Relaxed structures from a DFT study of these cases:
- solid Ti(C11H19NSi)Cl2 (C11H19NSi has SMILES CC(C)(C)[N-][Si](C)(C)c1ccc[cH-]1); molecular crystal, 2 formula units per primitive cell, an ordered model of a disordered crystal
- gaseous Ti(C11H19NSi)Cl2 (C11H19NSi has SMILES CC(C)(C)[N-][Si](C)(C)c1ccc[cH-]1); 2 formula units per primitive cell, an ordered model of a disordered crystal

They can include metastable forms, forms that only their symmetry keeps from distorting, and reference structures, such as a clean host or a free molecule. Many lattices were held, and may come from another functional.

The crystal (Ti(C11H19NSi)Cl2), relaxed in rev-vdW-DF2 with the lattice free:
{"group": "P-1", "cell": {"a": 8.29, "b": 8.298, "c": 12.747, "alpha": 89.39, "beta": 73.83, "gamma": 62.51}, "sites": [["C", "2i", 0.0426, 0.5806, 0.6131], ["C", "2i", 0.0638, 0.6727, 0.9494], ["C", "2i", 0.0867, 0.5877, 0.8453], ["C", "2i", 0.1636, 0.0664, 0.6764], ["C", "2i", 0.2, 0.0615, 0.2225], ["C", "2i", 0.2089, 0.5493, 0.9924], ["C", "2i", 0.2499, 0.4096, 0.8258], ["C", "2i", 0.2842, 0.8198, 0.518], ["C", "2i", 0.2977, 0.8622, 0.6314], ["C", "2i", 0.3241, 0.3862, 0.9159], ["C", "2i", 0.4955, 0.1824, 0.3823], ["Cl", "2i", 0.3379, 0.5707, 0.2579], ["Cl", "2i", 0.3514, 0.8581, 0.9205], ["H", "2i", 0.0129, 0.6567, 0.5435], ["H", "2i", 0.0149, 0.1058, 0.6823], ["H", "2i", 0.0417, 0.1868, 0.0133], ["H", "2i", 0.0663, 0.4645, 0.3568], ["H", "2i", 0.1357, 0.8606, 0.5215], ["H", "2i", 0.1681, 0.0973, 0.7591], ["H", "2i", 0.1833, 0.4575, 0.5813], ["H", "2i", 0.2018, 0.9724, 0.1582], ["H", "2i", 0.2072, 0.1522, 0.6212], ["H", "2i", 0.231, 0.576, 0.0694], ["H", "2i", 0.2336, 0.9814, 0.2902], ["H", "2i", 0.3142, 0.3118, 0.7508], ["H", "2i", 0.3149, 0.0975, 0.1869], ["H", "2i", 0.3346, 0.8962, 0.458], ["H", "2i", 0.3727, 0.6724, 0.4863], ["H", "2i", 0.3958, 0.328, 0.414], ["H", "2i", 0.4498, 0.2666, 0.924], ["H", "2i", 0.4552, 0.0991, 0.4411], ["H", "2i", 0.4783, 0.1508, 0.3037], ["N", "2i", 0.2387, 0.7505, 0.7095], ["Si", "2i", 0.0335, 0.7223, 0.7297], ["Ti", "2i", 0.3477, 0.633, 0.8217]]}

A free molecule (11 C, 2 Cl, 19 H, 1 N, 1 Si and 1 Ti atoms), relaxed in rev-vdW-DF2:
35
pbc="F F F"
H -2.55 -0.872 1.642
H -1.932 -2.339 0.838
H -3.487 -1.62 0.329
H -1.117 -2.236 -1.578
H -1.248 -0.707 -2.5
H -2.717 -1.577 -2.011
H -3.564 0.566 -0.879
H -2.063 1.405 -1.351
H -2.558 1.36 0.365
H 1.838 -2.044 -1.371
H 1.127 -1.381 -2.861
H 2.732 -0.83 -2.324
H -0.041 1.544 -2.875
H 1.614 2.087 -2.518
H 0.26 2.608 -1.48
H 1.89 2.043 3.578
H 2.884 -0.464 3.56
H 1.231 2.694 1.057
H 2.847 -1.355 1.027
Cl 0.172 -2.041 2.86
Cl -1.18 1.289 2.937
N -0.363 -0.197 0.065
C -2.467 -1.392 0.676
C -1.698 -1.308 -1.693
C -2.529 0.783 -0.571
C -1.75 -0.528 -0.37
C 1.73 -1.13 -1.975
C 0.665 1.763 -2.059
C 2.057 1.427 2.697
C 2.58 0.11 2.687
C 1.73 1.775 1.362
C 2.577 -0.349 1.346
C 2.047 0.676 0.501
Si 0.977 0.266 -0.975
Ti 0.306 -0.022 1.863
